Relaxed structures: Rb2CdF2Cl2

The outermost plane of Cd on both faces of a (100) film of Rb2CdF2Cl2 was replaced by Cu, Zn or Hg. The film has 28 atoms in its cell. They relaxed, at the in-plane lattice that an earlier step gave it.

A (100) film of Rb2CdF2Cl2, about 9 Å thick (on the ordered crystal's own axes), relaxed in PBEsol:
28
Lattice="15.6815 0 0 0 4.5727 0 0 0 19.8588" pbc="T T F"
Cl 5.404 2.286 6.302
Cl 10.278 2.286 6.302
F 0 0 6.501
Rb 1.992 2.286 6.601
Cd 7.841 2.286 6.616
Rb 13.689 2.286 6.601
F 7.841 0 6.873
F 0 2.286 8.637
Cd 0 0 8.73
Rb 5.835 0 8.707
Rb 9.847 0 8.707
Cl 2.563 0 8.763
Cl 13.118 0 8.763
F 7.841 2.286 8.9
F 0 0 10.959
Cl 5.278 2.286 11.095
Cd 7.841 2.286 11.129
Cl 10.404 2.286 11.095
F 7.841 0 11.221
Rb 2.006 2.286 11.152
Rb 13.675 2.286 11.152
F 0 2.286 12.986
Cd 0 0 13.243
Rb 5.848 0 13.257
Rb 9.833 0 13.257
F 7.841 2.286 13.358
Cl 2.437 0 13.556
Cl 13.245 0 13.556

A (100) film of Rb2CdF2Cl2, about 9 Å thick (on the ordered crystal's own axes), relaxed in r2SCAN:
28
Lattice="15.6815 0 0 0 4.5727 0 0 0 19.8588" pbc="T T F"
Cl 5.377 2.286 6.272
Cl 10.305 2.286 6.272
F 0 0 6.504
Rb 1.991 2.286 6.548
Rb 13.691 2.286 6.548
Cd 7.841 2.286 6.597
F 7.841 0 6.833
Cd 0 0 8.737
Rb 5.841 0 8.714
Rb 9.841 0 8.714
F 0 2.286 8.663
Cl 2.581 0 8.756
Cl 13.101 0 8.756
F 7.841 2.286 8.881
F 0 0 10.978
Rb 2 2.286 11.145
Cl 5.26 2.286 11.103
Cd 7.841 2.286 11.121
Cl 10.421 2.286 11.103
Rb 13.681 2.286 11.145
F 7.841 0 11.195
F 0 2.286 13.026
Cd 0 0 13.262
Rb 5.85 0 13.311
Rb 9.832 0 13.311
F 7.841 2.286 13.355
Cl 2.464 0 13.587
Cl 13.217 0 13.587

A (100) film of Rb2CdF2Cl2, about 9 Å thick (on the ordered crystal's own axes), with Cu for the outermost Cd, spin-polarized, relaxed in PBEsol:
28
Lattice="15.6815 0 0 0 4.5727 0 0 0 20.2621" pbc="T T F"
Cl 5.678 2.286 6.642
Cl 10.004 2.286 6.642
F 0 0 6.678
Rb 1.986 2.286 6.791
Rb 13.696 2.286 6.791
Cu 7.841 2.286 6.992
F 7.841 0 7.122
F 0 2.286 8.792
Cd 0 0 8.915
Cl 2.566 0 8.917
Rb 5.883 0 8.94
Rb 9.799 0 8.94
Cl 13.115 0 8.917
F 7.841 2.286 9.124
F 0 0 11.138
Rb 1.958 2.286 11.322
Cl 5.274 2.286 11.345
Cd 7.841 2.286 11.347
Cl 10.407 2.286 11.345
Rb 13.724 2.286 11.322
F 7.841 0 11.47
F 0 2.286 13.14
Cu 0 0 13.27
Rb 5.855 0 13.471
Rb 9.826 0 13.471
Cl 2.163 0 13.62
Cl 13.519 0 13.62
F 7.841 2.286 13.584

A (100) film of Rb2CdF2Cl2, about 9 Å thick (on the ordered crystal's own axes), with Cu for the outermost Cd, spin-polarized, relaxed in r2SCAN:
28
Lattice="15.6815 0 0 0 4.5727 0 0 0 20.2621" pbc="T T F"
Cl 5.657 2.286 6.613
Cl 10.024 2.286 6.613
F 0 0 6.676
Rb 2.001 2.286 6.738
Rb 13.68 2.286 6.738
Cu 7.841 2.286 6.96
F 7.841 0 7.09
F 0 2.286 8.806
Cd 0 0 8.916
Cl 2.591 0 8.904
Cl 13.09 0 8.904
Rb 5.893 0 8.96
Rb 9.789 0 8.96
F 7.841 2.286 9.116
F 0 0 11.146
Rb 1.948 2.286 11.302
Cd 7.841 2.286 11.346
Rb 13.734 2.286 11.302
Cl 5.25 2.286 11.358
Cl 10.432 2.286 11.358
F 7.841 0 11.456
F 0 2.286 13.172
Cu 0 0 13.302
Rb 5.839 0 13.524
Rb 9.842 0 13.524
Cl 2.184 0 13.649
Cl 13.498 0 13.649
F 7.841 2.286 13.586

A (100) film of Rb2CdF2Cl2, about 9 Å thick (on the ordered crystal's own axes), with Zn for the outermost Cd, relaxed in PBEsol:
28
Lattice="15.6815 0 0 0 4.5727 0 0 0 20.2621" pbc="T T F"
F 0 0 6.637
Cl 5.665 2.286 6.587
Cl 10.016 2.286 6.587
Rb 1.998 2.286 6.75
Rb 13.684 2.286 6.75
Zn 7.841 2.286 7.111
F 7.841 0 7.283
F 0 2.286 8.752
Cd 0 0 8.872
Cl 2.555 0 8.897
Cl 13.126 0 8.897
Rb 5.824 0 8.952
Rb 9.857 0 8.952
F 7.841 2.286 9.145
F 0 0 11.117
Rb 2.017 2.286 11.31
Rb 13.665 2.286 11.31
Cl 5.285 2.286 11.365
Cd 7.841 2.286 11.39
Cl 10.396 2.286 11.365
F 7.841 0 11.51
F 0 2.286 12.979
Zn 0 0 13.151
Rb 5.843 0 13.512
Rb 9.838 0 13.512
F 7.841 2.286 13.626
Cl 2.175 0 13.675
Cl 13.506 0 13.675

A (100) film of Rb2CdF2Cl2, about 9 Å thick (on the ordered crystal's own axes), with Zn for the outermost Cd, relaxed in r2SCAN:
28
Lattice="15.6815 0 0 0 4.5727 0 0 0 20.2621" pbc="T T F"
F 0 0 6.634
Cl 5.649 2.286 6.569
Cl 10.032 2.286 6.569
Rb 2.019 2.286 6.692
Rb 13.663 2.286 6.692
Zn 7.841 2.286 7.104
F 7.841 0 7.263
F 0 2.286 8.771
Cd 0 0 8.87
Cl 2.576 0 8.883
Cl 13.105 0 8.883
Rb 5.833 0 8.978
Rb 9.849 0 8.978
F 7.841 2.286 9.134
F 0 0 11.128
Rb 2.008 2.286 11.284
Rb 13.673 2.286 11.284
Cl 5.265 2.286 11.379
Cd 7.841 2.286 11.392
Cl 10.417 2.286 11.379
F 7.841 0 11.491
F 0 2.286 12.999
Zn 0 0 13.158
Rb 5.822 0 13.57
Rb 9.86 0 13.57
F 7.841 2.286 13.628
Cl 2.192 0 13.693
Cl 13.49 0 13.693

A (100) film of Rb2CdF2Cl2, about 9 Å thick (on the ordered crystal's own axes), with Hg for the outermost Cd, relaxed in PBEsol:
28
Lattice="15.6815 0 0 0 4.5727 0 0 0 20.2621" pbc="T T F"
Cl 5.452 2.286 6.421
Cl 10.23 2.286 6.421
F 0 0 6.631
Hg 7.841 2.286 6.61
Rb 1.965 2.286 6.743
Rb 13.716 2.286 6.743
F 7.841 0 7.17
F 0 2.286 8.733
Cd 0 0 8.866
Cl 2.59 0 8.867
Cl 13.091 0 8.867
Rb 5.896 0 8.977
Rb 9.785 0 8.977
F 7.841 2.286 9.218
F 0 0 11.044
Rb 1.945 2.286 11.285
Rb 13.737 2.286 11.285
Cl 5.25 2.286 11.395
Cd 7.841 2.286 11.396
Cl 10.431 2.286 11.395
F 7.841 0 11.529
F 0 2.286 13.092
Rb 5.876 0 13.519
Rb 9.806 0 13.519
F 7.841 2.286 13.631
Hg 0 0 13.653
Cl 2.389 0 13.841
Cl 13.292 0 13.841

A (100) film of Rb2CdF2Cl2, about 9 Å thick (on the ordered crystal's own axes), with Hg for the outermost Cd, relaxed in r2SCAN:
28
Lattice="15.6815 0 0 0 4.5727 0 0 0 20.2621" pbc="T T F"
Cl 5.421 2.286 6.4
Cl 10.26 2.286 6.4
F 0 0 6.639
Hg 7.841 2.286 6.594
Rb 1.971 2.286 6.701
Rb 13.711 2.286 6.701
F 7.841 0 7.117
F 0 2.286 8.762
Cd 0 0 8.879
Cl 2.607 0 8.872
Cl 13.075 0 8.872
Rb 5.898 0 8.973
Rb 9.784 0 8.973
F 7.841 2.286 9.193
F 0 0 11.069
Rb 1.943 2.286 11.289
Rb 13.739 2.286 11.289
Cl 5.234 2.286 11.39
Cd 7.841 2.286 11.383
Cl 10.448 2.286 11.39
F 7.841 0 11.501
F 0 2.286 13.145
Rb 5.87 0 13.561
Rb 9.812 0 13.561
F 7.841 2.286 13.623
Hg 0 0 13.668
Cl 2.42 0 13.862
Cl 13.262 0 13.862
